Relaxed point defects in ZnSnIn2N4 (I-42m)

Each is one defect in a periodic cell, named by the atoms that it adds and removes. Nearby atoms may have rearranged, and its site needn't be the most stable one. Unless it was free, the lattice is the bulk crystal's, which may come from another functional.

One interstitial N atom (In16N33Sn8Zn8, charge -3), loosely relaxed in r2SCAN+rVV10:
65
Lattice="-9.72 0 0 0 -9.72 0 -4.86 -4.86 9.7639" pbc="T T T"
Zn -4.861 -9.722 0.022
Sn -2.43 -7.294 0.021
Zn -9.715 -4.867 0.02
Sn -7.293 -2.432 0.021
Sn -2.425 -2.43 0.233
N -3.899 -3.883 0.88
N -0.97 -0.959 0.893
N -8.458 -8.46 1.146
N -6.116 -6.121 1.146
N -3.627 -8.537 1.177
N -1.234 -6.047 1.172
N -8.536 -3.629 1.175
N -6.049 -1.234 1.174
In -2.39 -9.882 2.43
In -7.296 -9.737 2.429
In -9.735 -7.296 2.426
In -4.843 -7.288 2.431
In -7.282 -4.847 2.427
In -2.469 -4.706 2.428
In -4.701 -2.469 2.426
In -9.876 -2.393 2.432
N -2.42 -2.447 2.376
N -8.516 -10.947 3.728
N -10.946 -8.519 3.724
N -6.154 -8.429 3.708
N -8.426 -6.155 3.705
N -3.633 -6.065 3.727
N -6.061 -3.633 3.723
N -3.819 -10.764 3.894
N -10.762 -3.822 3.903
Zn -2.427 -2.436 4.697
Sn -9.7 -9.701 4.886
Zn -7.29 -7.292 4.928
Zn -2.426 -7.292 4.871
Sn -4.878 -4.879 4.883
Zn -7.287 -2.43 4.87
Sn -4.995 -9.587 4.956
Sn -9.581 -5 4.954
N -10.946 -10.946 5.984
N -3.634 -3.635 5.985
N -6.184 -10.874 6.077
N -8.499 -8.497 6.089
N -3.706 -8.394 6.072
N -10.867 -6.183 6.074
N -6.083 -6.08 6.085
N -8.397 -3.71 6.069
In -9.716 -12.208 7.22
In -4.861 -12.098 7.225
In -12.204 -9.718 7.222
In -12.094 -4.865 7.222
In -7.33 -9.699 7.45
In -4.882 -7.25 7.444
In -7.249 -4.881 7.447
In -9.697 -7.331 7.454
N -10.916 -13.384 8.573
N -6.027 -13.264 8.567
N -8.55 -11.046 8.564
N -13.378 -10.922 8.573
N -11.042 -8.553 8.567
N -13.26 -6.03 8.564
N -6.086 -8.491 8.702
N -8.487 -6.088 8.701
Zn -14.422 -14.429 9.622
Zn -9.87 -9.88 9.62
Sn -12.146 -12.152 9.71

One interstitial N atom (In16N33Sn8Zn8, charge +2, atomic moments summing to 0.7 μB), loosely relaxed in r2SCAN+rVV10:
65
Lattice="-9.72 0 0 0 -9.72 0 -4.86 -4.86 9.7639" pbc="T T T"
N -9.233 -8.618 1.144
N -3.662 -8.508 1.14
N -1.248 -6.033 1.124
N -8.52 -3.648 1.141
N -3.675 -3.643 1.129
N -1.271 -1.258 1.116
N -6.055 -1.222 1.126
N -8.039 -8.469 1.188
N -6.014 -6.01 1.181
In -2.455 -9.742 2.409
In -7.306 -4.844 2.442
In -2.489 -4.814 2.434
In -4.847 -2.457 2.44
In -9.741 -2.433 2.409
In -4.844 -7.298 2.453
In -7.082 -9.918 2.651
In -10.017 -7.064 2.682
N -8.529 -10.961 3.733
N -3.642 -10.949 3.722
N -8.514 -6.069 3.743
N -3.643 -6.071 3.733
N -10.961 -3.625 3.708
N -6.088 -3.639 3.725
N -11.015 -8.525 3.762
N -6.042 -8.492 3.776
Sn -9.728 -9.715 4.877
Sn -4.814 -9.733 4.912
Zn -7.299 -7.299 4.885
Zn -2.486 -7.26 4.917
Sn -4.87 -4.856 4.883
Sn -9.747 -4.812 4.887
Zn -7.268 -2.447 4.887
Zn -2.44 -2.425 4.872
N -10.951 -10.935 6.015
N -6.074 -10.941 6.026
N -8.514 -8.497 6.016
N -3.636 -8.48 6.037
N -10.956 -6.061 6.016
N -6.093 -6.084 6.015
N -8.495 -3.626 5.996
N -3.647 -3.631 6.025
In -4.862 -12.161 7.314
In -9.672 -12.122 7.256
In -12.135 -9.681 7.284
In -7.293 -9.72 7.295
In -9.742 -7.288 7.293
In -4.884 -7.307 7.294
In -7.34 -4.885 7.265
In -12.161 -4.845 7.308
N -10.873 -13.372 8.565
N -6.121 -13.379 8.559
N -13.371 -10.909 8.595
N -8.519 -10.916 8.602
N -10.938 -8.502 8.609
N -6.073 -8.525 8.596
N -13.387 -6.065 8.594
N -8.534 -6.074 8.583
Zn -5.147 -5.113 9.491
Sn -11.899 -11.928 9.569
Sn -7.314 -12.155 9.747
Zn -9.692 -9.672 9.738
Sn -7.337 -7.329 9.711
Zn -9.702 -4.866 9.744
Zn -4.86 -9.702 9.75
Sn -12.166 -7.293 9.755

One interstitial N atom (In16N33Sn8Zn8, charge -2, atomic moments summing to 0.8 μB), relaxed in r2SCAN+rVV10:
65
Lattice="-9.72 0 0 0 -9.72 0 -4.86 -4.86 9.7639" pbc="T T T"
Zn -4.865 -9.718 0.019
Sn -2.428 -7.291 0.025
Zn -9.713 -4.869 0.017
Sn -7.289 -2.432 0.024
Sn -2.429 -2.434 0.115
N -3.896 -3.886 0.942
N -0.977 -0.965 0.941
N -8.46 -8.462 1.165
N -3.639 -8.527 1.171
N -6.12 -6.122 1.165
N -1.222 -6.052 1.172
N -8.529 -3.639 1.171
N -6.054 -1.223 1.173
N -2.42 -2.441 2.164
In -2.406 -9.842 2.418
In -7.293 -9.735 2.445
In -9.733 -7.295 2.442
In -4.845 -7.287 2.445
In -7.285 -4.847 2.442
In -2.452 -4.741 2.422
In -4.737 -2.454 2.42
In -9.839 -2.407 2.421
N -8.517 -10.952 3.731
N -10.95 -8.521 3.727
N -6.127 -8.453 3.726
N -8.451 -6.129 3.724
N -3.628 -6.063 3.731
N -6.06 -3.63 3.728
N -3.756 -10.824 3.874
N -10.821 -3.758 3.88
Zn -2.428 -2.432 4.788
Sn -9.708 -9.71 4.884
Sn -4.949 -9.629 4.943
Zn -7.291 -7.293 4.916
Zn -2.425 -7.291 4.872
Sn -9.625 -4.954 4.942
Sn -4.871 -4.873 4.885
Zn -7.288 -2.433 4.873
N -10.939 -10.94 6.014
N -3.641 -3.641 6.014
N -6.156 -10.897 6.064
N -8.503 -8.501 6.073
N -3.682 -8.423 6.065
N -10.89 -6.154 6.064
N -6.081 -6.08 6.072
N -8.423 -3.691 6.065
In -9.712 -12.194 7.256
In -4.864 -12.111 7.257
In -12.189 -9.716 7.258
In -12.108 -4.867 7.256
In -7.322 -9.711 7.405
In -9.709 -7.325 7.41
In -4.87 -7.258 7.406
In -7.254 -4.872 7.412
N -10.921 -13.379 8.587
N -6.036 -13.293 8.59
N -8.539 -11.011 8.585
N -13.375 -10.925 8.586
N -11.007 -8.545 8.591
N -13.29 -6.041 8.585
N -6.075 -8.506 8.665
N -8.504 -6.078 8.665
Zn -14.419 -14.426 9.654
Sn -12.149 -12.153 9.729
Zn -9.876 -9.884 9.654

One interstitial Sn atom (In16N32Sn9Zn8, charge +4), loosely relaxed in r2SCAN+rVV10:
65
Lattice="-9.72 0 0 0 -9.72 0 -4.86 -4.86 9.7639" pbc="T T T"
Zn -4.887 -9.713 0.012
Zn -0.138 -9.71 0.014
Sn -0.169 -4.851 0.01
Zn -7.036 -4.846 0.018
Zn -4.602 -4.84 0.003
Sn -2.524 -2.351 0.029
Sn -7.36 -7.539 0.063
N -8.49 -3.679 1.099
N -8.655 -8.576 1.213
N -3.713 -8.511 1.175
N -6.222 -6.14 1.202
N -1.315 -6.075 1.188
N -3.686 -3.605 1.188
N -1.255 -1.225 1.174
N -6.127 -1.14 1.186
In -7.364 -9.714 2.521
In -2.496 -9.736 2.467
In -9.801 -7.323 2.514
In -4.892 -7.306 2.488
In -2.526 -4.815 2.527
In -9.776 -2.404 2.493
In -4.952 -2.413 2.458
In -7.35 -4.913 2.705
N -3.72 -10.941 3.732
N -6.166 -8.462 3.744
N -3.714 -6.061 3.747
N -10.984 -3.628 3.737
N -8.542 -10.965 3.764
N -11.034 -8.512 3.756
N -8.632 -6.113 3.807
N -6.136 -3.604 3.774
Zn -7.358 -12.149 4.934
Sn -9.776 -9.725 4.867
Sn -4.952 -9.717 4.85
Zn -7.362 -7.293 4.915
Zn -2.5 -7.269 4.864
Sn -9.816 -4.844 4.934
Sn -4.915 -4.839 4.908
Zn -2.499 -2.415 4.851
N -10.995 -10.955 6.008
N -6.122 -10.929 6.047
N -8.58 -8.501 6.034
N -3.773 -8.446 5.981
N -11.029 -6.099 6.04
N -6.178 -6.044 6.022
N -3.687 -3.6 6.02
N -8.584 -3.621 6.053
In -12.208 -9.648 7.083
In -4.917 -12.161 7.29
In -9.813 -12.147 7.326
In -7.386 -9.742 7.254
In -9.752 -7.255 7.294
In -4.945 -7.234 7.266
In -12.222 -4.846 7.263
In -7.356 -4.824 7.317
N -10.981 -13.423 8.601
N -6.113 -13.336 8.614
N -8.548 -10.95 8.594
N -6.174 -8.483 8.597
N -11.083 -8.42 8.582
N -13.523 -5.977 8.568
N -8.575 -6.049 8.608
N -13.353 -10.884 8.682
Sn -12.224 -7.016 9.716
Sn -7.386 -12.206 9.752

One interstitial Sn atom (In16N32Sn9Zn8, charge +2), loosely relaxed in r2SCAN+rVV10:
65
Lattice="-9.72 0 0 0 -9.72 0 -4.86 -4.86 9.7639" pbc="T T T"
Sn -2.401 -7.317 0.035
Sn -7.285 -2.432 0.03
Zn -9.706 -0.013 0.001
N -3.614 -8.582 1.136
N -8.527 -8.55 1.135
N -1.137 -6.103 1.137
N -8.561 -3.64 1.129
N -6.078 -1.157 1.13
N -1.168 -1.192 1.135
N -6.311 -6.341 1.466
N -3.384 -3.41 1.452
Sn -4.879 -4.843 1.804
In -7.34 -9.719 2.444
In -2.35 -9.742 2.448
In -9.698 -7.367 2.448
In -9.717 -2.376 2.445
In -4.871 -7.642 2.526
In -7.641 -4.906 2.52
In -2.08 -4.84 2.519
In -4.812 -2.083 2.517
N -3.812 -5.905 3.395
N -5.948 -3.773 3.45
N -8.484 -10.953 3.748
N -6.139 -8.615 3.849
N -10.919 -8.519 3.755
N -10.827 -3.577 3.846
N -3.549 -10.85 3.851
N -8.592 -6.169 3.854
Zn -12.123 -12.151 4.929
Zn -7.301 -12.134 4.869
Sn -9.698 -9.74 4.912
Zn -12.06 -7.379 4.939
Zn -7.285 -7.315 4.926
Sn -4.853 -4.862 4.921
Sn -4.849 -9.735 4.985
Sn -9.706 -4.865 4.984
N -6.054 -11.038 6.025
N -3.649 -8.437 6.031
N -11.002 -6.069 6.03
N -6.064 -6.09 6.024
N -8.403 -3.661 6.023
N -3.626 -3.654 6.027
N -10.914 -10.941 6.068
N -8.495 -8.524 6.067
In -9.698 -12.219 7.269
In -12.199 -9.733 7.269
In -7.216 -9.741 7.267
In -9.702 -7.237 7.266
In -4.849 -12.196 7.354
In -4.845 -7.267 7.356
In -12.169 -4.873 7.358
In -7.241 -4.865 7.35
N -8.428 -11.008 8.538
N -10.986 -8.448 8.514
N -10.905 -13.374 8.6
N -6.054 -13.383 8.647
N -13.352 -10.938 8.603
N -6.063 -8.532 8.598
N -13.355 -6.083 8.649
N -8.498 -6.083 8.6
Zn -9.705 -9.721 9.034
Sn -12.183 -12.211 9.738
Zn -4.85 -9.734 9.714
Sn -7.225 -7.253 9.734
Zn -9.704 -4.869 9.714

One interstitial Sn atom (In16N32Sn9Zn8, charge +3, atomic moments summing to 0.7 μB), loosely relaxed in r2SCAN+rVV10:
65
Lattice="-9.72 0 0 0 -9.72 0 -4.86 -4.86 9.7639" pbc="T T T"
Sn -2.396 -7.321 0.039
Sn -7.294 -2.423 0.035
Zn -9.706 -0.013 0.007
N -3.614 -8.584 1.138
N -8.517 -8.536 1.136
N -1.135 -6.102 1.138
N -8.563 -3.639 1.129
N -6.079 -1.154 1.13
N -1.181 -1.202 1.136
N -6.289 -6.311 1.442
N -3.413 -3.431 1.433
Sn -4.876 -4.846 1.81
In -7.34 -9.717 2.447
In -9.718 -2.377 2.447
In -2.35 -9.741 2.452
In -4.867 -7.645 2.526
In -9.699 -7.366 2.452
In -7.643 -4.898 2.524
In -2.074 -4.845 2.522
In -4.822 -2.076 2.522
N -3.811 -5.905 3.383
N -5.941 -3.778 3.432
N -8.486 -10.951 3.746
N -6.137 -8.608 3.846
N -10.914 -8.524 3.756
N -10.831 -3.578 3.844
N -3.548 -10.855 3.85
N -8.586 -6.17 3.853
Zn -12.122 -12.151 4.934
Zn -7.315 -12.123 4.879
Sn -9.696 -9.742 4.916
Zn -7.286 -7.316 4.932
Sn -4.851 -4.864 4.913
Sn -4.847 -9.733 4.983
Zn -12.038 -7.398 4.962
Sn -9.707 -4.868 4.982
N -6.053 -11.035 6.022
N -3.647 -8.44 6.036
N -10.999 -6.069 6.037
N -6.061 -6.087 6.02
N -8.405 -3.664 6.023
N -3.629 -3.655 6.022
N -10.912 -10.942 6.076
N -8.495 -8.525 6.075
In -9.696 -12.226 7.272
In -12.2 -9.735 7.275
In -7.211 -9.742 7.27
In -9.701 -7.236 7.273
In -7.239 -4.865 7.35
In -4.851 -12.198 7.352
In -4.846 -7.264 7.355
In -12.173 -4.871 7.358
N -8.427 -11.01 8.548
N -10.988 -8.447 8.534
N -10.906 -13.376 8.601
N -6.052 -13.386 8.649
N -13.357 -10.937 8.601
N -6.061 -8.532 8.599
N -13.36 -6.078 8.649
N -8.499 -6.079 8.599
Zn -9.707 -9.725 8.989
Sn -12.181 -12.205 9.728
Zn -4.849 -9.734 9.714
Sn -7.231 -7.257 9.726
Zn -9.704 -4.869 9.714

One interstitial In atom (In17N32Sn8Zn8, charge +3), loosely relaxed in r2SCAN+rVV10:
65
Lattice="-9.72 0 0 0 -9.72 0 -4.86 -4.86 9.7639" pbc="T T T"
Zn -4.881 -9.712 0.013
Zn -0.131 -9.71 0.013
Sn -7.341 -7.532 0.036
Sn -2.531 -7.333 0.007
Zn -7.177 -4.846 0.013
Zn -4.686 -4.838 -0.001
In -0.215 -4.85 0.007
Sn -2.53 -2.364 0.015
N -8.449 -3.629 1.14
N -8.633 -8.571 1.204
N -3.73 -8.514 1.178
N -6.204 -6.111 1.173
N -1.35 -6.12 1.226
N -3.697 -3.612 1.18
N -1.266 -1.222 1.169
N -6.105 -1.127 1.196
In -7.357 -9.71 2.52
In -2.499 -9.728 2.464
In -9.8 -7.316 2.496
In -4.903 -7.293 2.483
In -2.528 -4.833 2.506
In -9.775 -2.412 2.473
In -4.936 -2.411 2.462
In -7.338 -4.883 2.692
N -3.713 -10.934 3.744
N -10.989 -3.633 3.726
N -8.541 -10.967 3.755
N -11.025 -8.515 3.752
N -6.162 -8.46 3.752
N -8.615 -6.107 3.791
N -3.722 -6.061 3.754
N -6.118 -3.596 3.786
Zn -7.353 -12.143 4.933
Sn -9.771 -9.727 4.86
Sn -4.948 -9.713 4.864
Zn -7.36 -7.287 4.92
Zn -2.498 -7.275 4.858
Sn -9.811 -4.847 4.918
Sn -4.912 -4.839 4.919
Zn -2.493 -2.421 4.853
N -10.977 -10.965 5.997
N -8.585 -8.501 6.027
N -3.755 -8.452 5.995
N -11.025 -6.099 6.03
N -6.169 -6.044 6.028
N -8.577 -3.628 6.043
N -3.687 -3.598 6.03
N -6.126 -10.926 6.057
In -12.197 -9.678 7.093
In -4.916 -12.152 7.312
In -9.797 -12.15 7.324
In -7.386 -9.726 7.273
In -9.762 -7.265 7.296
In -4.942 -7.241 7.285
In -12.215 -4.848 7.265
In -7.358 -4.832 7.322
N -10.958 -13.437 8.593
N -6.127 -13.338 8.621
N -13.311 -10.932 8.643
N -8.558 -10.942 8.604
N -11.061 -8.448 8.611
N -6.213 -8.435 8.557
N -13.498 -5.984 8.578
N -8.591 -6.047 8.606
Sn -12.205 -7.024 9.743

N in place of one Zn atom (In16N33Sn8Zn7, charge +1), loosely relaxed in r2SCAN+rVV10:
64
Lattice="-9.72 0 0 0 -9.72 0 -4.86 -4.86 9.7639" pbc="T T T"
Sn -7.28 -7.291 0.039
Zn -4.822 -4.886 0.01
Zn -0.023 -4.871 0.011
Zn -4.905 -0.001 0.001
Sn -2.49 -7.28 0.182
N -1.345 -0.825 0.81
N -6.044 -6.017 1.149
N -8.518 -3.638 1.114
N -3.773 -8.493 1.22
N -1.203 -6.06 1.208
N -3.622 -3.628 1.172
N -6.052 -1.231 1.16
N -8.416 -8.411 1.256
In -7.277 -9.712 2.413
In -7.287 -4.847 2.435
In -9.648 -2.408 2.391
In -2.488 -9.601 2.502
In -9.672 -7.287 2.472
In -4.954 -7.261 2.515
In -2.429 -4.846 2.478
In -4.857 -2.42 2.454
N -8.508 -10.928 3.709
N -3.605 -10.947 3.726
N -3.644 -6.074 3.744
N -10.929 -3.554 3.678
N -6.077 -3.629 3.735
N -10.928 -8.476 3.76
N -6.088 -8.544 3.795
N -8.471 -6.041 3.763
Sn -9.719 -4.812 4.844
Zn -12.132 -12.129 4.893
Sn -9.727 -9.733 4.888
Sn -4.845 -9.75 4.912
Zn -7.296 -7.317 4.888
Zn -2.445 -7.281 4.905
Sn -4.862 -4.856 4.884
Zn -7.28 -2.426 4.861
N -8.498 -8.526 6.041
N -3.637 -8.527 6.041
N -6.058 -6.095 6.033
N -10.93 -6.035 5.971
N -3.626 -3.655 6.036
N -8.499 -3.597 6.032
N -6.064 -11.01 6.073
N -10.936 -10.947 6.053
In -7.401 -4.976 7.2
In -4.804 -12.204 7.337
In -12.164 -9.739 7.347
In -7.273 -9.746 7.316
In -9.802 -7.325 7.258
In -12.111 -4.857 7.342
In -9.715 -12.137 7.354
In -4.823 -7.269 7.355
N -13.181 -6.2 8.493
N -10.919 -13.342 8.627
N -13.414 -10.964 8.641
N -8.428 -10.988 8.634
N -10.868 -8.595 8.619
N -6.068 -8.515 8.608
N -8.601 -6.083 8.564
N -6.123 -13.67 8.986
N -5.893 -5.187 9.37
Sn -7.386 -7.349 9.646
Sn -12.086 -7.313 9.735

N in place of one Zn atom (In16N33Sn8Zn7, charge +3), loosely relaxed in r2SCAN+rVV10:
64
Lattice="-9.72 0 0 0 -9.72 0 -4.86 -4.86 9.7639" pbc="T T T"
Zn -4.879 -4.882 0.024
Sn -2.371 -7.302 0.094
Sn -7.303 -2.376 0.096
Sn -2.441 -2.442 0.062
N -8.736 -8.736 0.73
N -3.62 -8.527 1.146
N -6.131 -6.128 1.135
N -3.708 -3.708 1.145
N -8.531 -3.622 1.15
N -1.167 -6.043 1.155
N -6.043 -1.168 1.157
N -1.317 -1.316 1.277
In -7.332 -9.794 2.431
In -9.792 -7.33 2.434
In -4.87 -7.313 2.422
In -7.314 -4.868 2.426
In -2.442 -9.767 2.472
In -2.436 -4.846 2.462
In -9.767 -2.443 2.473
In -4.842 -2.435 2.464
N -8.52 -10.952 3.748
N -10.951 -8.516 3.745
N -6.147 -8.507 3.676
N -8.511 -6.146 3.682
N -3.65 -6.109 3.705
N -6.106 -3.649 3.705
N -3.682 -10.928 3.798
N -10.936 -3.684 3.795
Sn -4.878 -4.879 4.826
Zn -12.129 -12.129 4.863
Sn -9.714 -9.713 4.904
Sn -4.916 -9.691 4.892
Zn -7.317 -7.318 4.865
Zn -2.454 -7.29 4.87
Sn -9.695 -4.912 4.894
Zn -7.291 -2.457 4.868
N -6.091 -6.082 5.989
N -3.661 -3.658 5.987
N -10.939 -10.932 6.062
N -6.125 -10.949 6.053
N -8.502 -8.496 6.067
N -3.698 -8.433 6.064
N -10.956 -6.121 6.057
N -8.444 -3.69 6.068
In -4.789 -12.097 7.22
In -12.098 -4.784 7.224
In -9.67 -12.152 7.297
In -12.159 -9.665 7.292
In -4.953 -7.246 7.337
In -7.246 -4.944 7.341
In -7.287 -9.707 7.357
In -9.708 -7.286 7.36
N -10.91 -13.388 8.584
N -8.438 -11.002 8.636
N -13.391 -10.907 8.577
N -6.059 -8.485 8.641
N -11.007 -8.442 8.637
N -8.485 -6.06 8.641
N -5.587 -13.637 8.831
N -13.645 -5.594 8.835
N -14.219 -14.223 9.421
Sn -12.128 -12.122 9.64
Zn -9.688 -14.569 9.752
Zn -14.567 -9.689 9.75

N in place of one Zn atom (In16N33Sn8Zn7, charge -1), loosely relaxed in r2SCAN+rVV10:
64
Lattice="-9.72 0 0 0 -9.72 0 -4.86 -4.86 9.7639" pbc="T T T"
Zn -4.838 -9.683 0.016
Zn -4.901 -4.839 0.006
Sn -2.488 -2.457 0.03
Sn -7.167 -2.481 0.104
Sn -7.381 -7.252 0.173
N -8.89 -9.614 0.719
N -1.204 -6.042 1.142
N -3.667 -8.445 1.16
N -6.055 -5.974 1.178
N -3.701 -3.714 1.163
N -8.495 -3.627 1.187
N -5.94 -1.244 1.198
N -1.459 -1.418 1.364
In -9.611 -7.331 2.257
In -7.26 -9.775 2.382
In -2.428 -9.666 2.421
In -4.879 -7.235 2.44
In -2.421 -4.857 2.453
In -7.275 -4.828 2.503
In -9.749 -2.421 2.461
In -4.754 -2.439 2.522
N -8.487 -10.923 3.725
N -6.119 -8.471 3.689
N -10.864 -8.436 3.659
N -8.515 -6.087 3.715
N -3.623 -10.864 3.794
N -3.64 -6.069 3.761
N -10.957 -3.654 3.769
N -6.061 -3.604 3.791
Zn -12.131 -12.108 4.877
Zn -7.301 -12.132 4.923
Sn -9.702 -9.68 4.853
Sn -4.883 -9.662 4.88
Zn -12.121 -7.271 4.857
Zn -7.308 -7.27 4.866
Sn -9.732 -4.876 4.872
Sn -4.845 -4.843 4.924
N -10.92 -10.896 6.017
N -6.083 -10.88 6.018
N -8.495 -8.472 6.029
N -3.632 -8.448 6.033
N -8.561 -3.64 6.033
N -10.95 -6.075 6.055
N -6.086 -6.061 6.056
N -3.631 -3.606 6.063
In -4.864 -12.1 7.342
In -12.153 -9.716 7.312
In -7.301 -9.717 7.326
In -9.711 -7.279 7.325
In -4.879 -7.28 7.329
In -12.082 -4.774 7.312
In -9.74 -12.119 7.354
In -7.3 -4.828 7.354
N -6.306 -13.097 8.421
N -13.349 -10.898 8.627
N -8.589 -10.834 8.616
N -10.938 -8.497 8.587
N -6.076 -8.486 8.621
N -8.525 -6.062 8.621
N -10.977 -13.312 8.703
N -13.247 -6.11 8.658
N -14.082 -5.199 9.394
Sn -7.346 -12.064 9.751
Zn -14.568 -9.688 9.755

N in place of one Zn atom (In16N33Sn8Zn7, charge +2, atomic moments summing to 0.8 μB), loosely relaxed in r2SCAN+rVV10:
64
Lattice="-9.72 0 0 0 -9.72 0 -4.86 -4.86 9.7639" pbc="T T T"
Zn -4.882 -4.885 0.022
Sn -2.351 -7.343 0.075
Sn -7.344 -2.355 0.072
Sn -2.44 -2.441 0.071
N -8.707 -8.704 0.757
N -6.126 -6.122 1.123
N -1.168 -6.062 1.148
N -6.063 -1.169 1.146
N -3.623 -8.532 1.151
N -3.703 -3.704 1.155
N -8.537 -3.624 1.153
N -1.299 -1.301 1.272
In -7.355 -9.775 2.409
In -9.769 -7.356 2.408
In -4.872 -7.313 2.413
In -7.314 -4.871 2.415
In -2.443 -9.764 2.477
In -2.428 -4.864 2.456
In -9.766 -2.446 2.484
In -4.859 -2.427 2.453
N -10.948 -8.511 3.747
N -6.152 -8.509 3.672
N -8.509 -6.153 3.674
N -3.655 -6.11 3.704
N -6.107 -3.652 3.699
N -8.516 -10.949 3.751
N -3.688 -10.925 3.788
N -10.933 -3.692 3.792
Sn -4.873 -4.872 4.829
Zn -12.137 -12.13 4.87
Sn -9.712 -9.709 4.907
Sn -4.919 -9.69 4.896
Zn -7.308 -7.311 4.878
Zn -2.451 -7.287 4.875
Sn -9.688 -4.92 4.896
Zn -7.286 -2.451 4.872
N -6.083 -6.08 5.998
N -3.656 -3.642 5.971
N -10.934 -10.931 6.058
N -6.117 -10.95 6.054
N -8.502 -8.494 6.074
N -3.702 -8.426 6.068
N -10.957 -6.11 6.059
N -8.429 -3.699 6.068
In -12.117 -4.777 7.241
In -9.66 -12.153 7.294
In -4.808 -12.128 7.252
In -12.166 -9.67 7.293
In -7.277 -9.704 7.361
In -9.716 -7.28 7.366
In -4.929 -7.216 7.371
In -7.224 -4.935 7.372
N -10.891 -13.375 8.574
N -8.424 -11.009 8.638
N -13.388 -10.902 8.571
N -6.061 -8.481 8.644
N -11.018 -8.438 8.639
N -8.487 -6.069 8.644
N -5.646 -13.606 8.802
N -13.591 -5.613 8.773
N -14.274 -14.277 9.482
Sn -12.135 -12.133 9.633
Zn -9.697 -14.569 9.75
Zn -14.568 -9.698 9.751

N in place of one Sn atom (In16N33Sn7Zn8, charge +1), loosely relaxed in r2SCAN+rVV10:
64
Lattice="-9.72 0 0 0 -9.72 0 -4.86 -4.86 9.7639" pbc="T T T"
Zn -4.892 -9.67 0.032
Sn -2.425 -7.295 0.003
Zn -9.676 -4.886 0.032
Zn -4.867 -4.866 0.002
Sn -7.296 -2.424 0
N -8.513 -8.506 1.128
N -1.212 -1.204 1.147
N -3.631 -8.49 1.207
N -1.165 -6.163 1.23
N -6.071 -6.062 1.175
N -3.662 -3.656 1.172
N -8.494 -3.622 1.209
N -6.17 -1.161 1.226
In -2.462 -9.779 2.434
In -2.434 -4.898 2.425
In -9.786 -2.456 2.432
In -4.902 -2.428 2.424
In -7.426 -9.685 2.549
In -4.889 -7.295 2.471
In -7.301 -4.883 2.476
In -9.689 -7.429 2.556
N -3.664 -10.952 3.736
N -6.116 -8.512 3.746
N -10.952 -3.663 3.735
N -8.511 -6.117 3.752
N -3.63 -6.101 3.757
N -6.105 -3.619 3.756
N -8.98 -10.689 3.964
N -10.692 -8.992 3.963
N -10.077 -10.083 4.527
Zn -2.468 -2.468 4.786
Sn -4.905 -9.738 4.881
Sn -9.739 -4.904 4.884
Sn -4.831 -4.824 4.909
Zn -7.268 -12.218 5.022
Zn -7.281 -7.28 4.965
Zn -2.509 -7.257 5.023
N -10.694 -10.697 5.618
N -6.102 -10.954 6.044
N -3.686 -8.518 6.025
N -10.96 -6.101 6.043
N -8.521 -3.685 6.03
N -3.588 -3.583 6.041
N -8.383 -8.379 6.103
N -6.031 -6.029 6.06
In -9.661 -12.057 7.206
In -12.056 -9.658 7.202
In -4.847 -12.125 7.342
In -7.325 -9.665 7.298
In -9.665 -7.322 7.299
In -12.128 -4.841 7.342
In -4.891 -7.305 7.36
In -7.307 -4.889 7.361
N -10.889 -13.278 8.549
N -13.282 -10.88 8.545
N -6.065 -13.36 8.608
N -8.507 -10.922 8.612
N -10.926 -8.509 8.612
N -13.361 -6.063 8.605
N -6.037 -8.546 8.69
N -8.557 -6.031 8.691
Zn -4.858 -4.858 9.744
Sn -12.132 -12.124 9.755
Sn -7.309 -7.303 9.757

N in place of one Sn atom (In16N33Sn7Zn8, charge -1), loosely relaxed in r2SCAN+rVV10:
64
Lattice="-9.72 0 0 0 -9.72 0 -4.86 -4.86 9.7639" pbc="T T T"
Zn -4.892 -9.67 0.024
Zn -9.674 -4.888 0.019
N -8.492 -8.51 1.132
N -3.633 -8.491 1.18
N -1.149 -6.168 1.215
N -6.06 -6.054 1.161
N -8.493 -3.626 1.185
N -3.659 -3.649 1.161
N -6.162 -1.156 1.219
N -1.219 -1.187 1.15
In -2.435 -4.912 2.4
In -9.782 -2.456 2.415
In -4.889 -2.409 2.415
In -2.418 -9.707 2.46
In -4.88 -7.296 2.452
In -7.29 -4.87 2.457
In -7.425 -9.703 2.569
In -9.671 -7.425 2.551
N -3.648 -10.929 3.71
N -6.101 -8.496 3.74
N -8.498 -6.096 3.742
N -3.624 -6.107 3.746
N -10.958 -3.683 3.698
N -6.107 -3.601 3.746
N -8.981 -10.727 3.91
N -10.61 -8.94 4.014
N -10.073 -10.1 4.499
Zn -2.451 -2.459 4.76
Sn -4.888 -9.728 4.869
Sn -9.736 -4.886 4.867
Sn -4.832 -4.818 4.888
Zn -7.295 -12.172 4.984
Zn -7.276 -7.279 4.956
Zn -2.498 -7.261 5.017
N -10.738 -10.765 5.536
N -6.096 -10.942 6.029
N -3.666 -8.524 6.036
N -10.951 -6.089 6.03
N -8.524 -3.66 6.02
N -3.585 -3.58 6.02
N -8.387 -8.394 6.081
N -6.026 -6.022 6.053
In -9.686 -12.022 7.194
In -12.012 -9.699 7.181
In -4.843 -12.118 7.325
In -7.311 -9.65 7.295
In -9.66 -7.322 7.28
In -7.308 -4.872 7.343
In -12.125 -4.834 7.33
In -4.878 -7.3 7.352
N -10.885 -13.281 8.542
N -13.284 -10.882 8.543
N -6.057 -13.36 8.594
N -8.493 -10.913 8.601
N -10.923 -8.498 8.601
N -13.359 -6.054 8.601
N -6.031 -8.528 8.688
N -8.556 -6.026 8.668
Zn -4.854 -14.569 9.748
Sn -12.126 -12.124 9.746
Zn -9.718 -9.715 9.743
Sn -7.278 -12.151 9.752
Sn -12.147 -7.276 9.754
Sn -7.309 -7.281 9.755
